Relaxed point defects in TiNbN2 (P4/mmm)

Each is one defect in a periodic cell, named by the atoms that it adds and removes. Nearby atoms may have rearranged, and its site needn't be the most stable one. Unless it was free, the lattice is the bulk crystal's, which may come from another functional.

Te in place of one N atom (N35Nb18TeTi18), relaxed in r2SCAN:
72
Lattice="-3.0655 -3.0655 8.6472 6.1311 -6.1311 4.3236 3.0655 9.1966 0" pbc="T T T"
N -0.075 -0.034 2.107
Nb 4.582 1.558 2.15
Nb 4.622 4.545 2.132
Nb 1.526 4.665 2.134
N 3.05 -3.063 2.185
Nb 1.547 -1.446 2.167
N 3.092 0.031 2.155
N 2.997 3.052 2.221
N 3.159 6.123 2.155
Nb 1.467 1.45 2.538
N 4.567 -4.614 4.321
Ti 3.068 -3.028 4.332
N 1.515 -1.542 4.33
N 4.472 -1.399 4.308
Ti 0 0 4.324
Ti 6.103 0.003 4.288
N 7.526 1.422 4.321
N 4.564 1.55 4.323
Ti 0.022 3.078 4.346
Ti 3.068 3.103 4.337
Ti 6.096 3.067 4.295
N 1.533 4.598 4.324
N 4.594 4.604 4.33
Ti 3.044 6.118 4.301
Ti 5.852 -2.843 4.371
Ti 3.048 0.004 4.354
N 1.538 1.557 4.533
Nb -1.467 -1.45 6.109
N 6.153 3.044 6.441
Nb 4.61 -4.583 6.471
Nb 1.569 -4.548 6.509
N -0.031 -3.071 6.454
N 3.066 -3.066 6.485
N 6.162 -3.06 6.517
Nb 4.562 -1.583 6.462
Nb 1.521 -1.548 6.5
N 0.075 0.034 6.54
N 3.044 0.022 6.53
N 6.047 -0.029 6.467
Nb 7.66 1.404 6.453
Nb 4.598 1.533 6.485
Nb 1.536 1.662 6.518
N -0.093 3.074 6.492
N 3.149 3.095 6.504
Nb 1.54 4.532 6.513
N 7.659 1.509 8.438
Ti 3.083 -6.135 8.617
N 4.617 -4.589 8.641
Ti 0.279 -3.288 8.6
Ti 3.063 -3.103 8.639
Te -1.533 -1.533 8.647
N 1.564 -1.518 8.65
N 4.602 -1.538 8.641
Ti 6.128 -0.037 8.634
N 4.633 1.515 8.648
N 1.67 1.643 8.649
Ti 0 3.066 8.647
N 1.659 -4.732 8.662
Ti 3.101 -0.001 8.675
Ti 0.24 0.262 8.75
Ti 3.093 3.062 8.683
N 1.553 4.601 8.659
N 3.039 -6.162 10.816
Nb 4.584 -4.685 10.804
Nb 1.533 -4.598 10.809
N 3.081 -3.068 10.785
Nb 4.575 -1.48 10.839
N 3.066 0 10.809
N 6.2 0.014 10.75
Nb 4.615 1.508 10.821
Ti 5.891 -0.262 12.868
N 4.578 -4.601 12.958
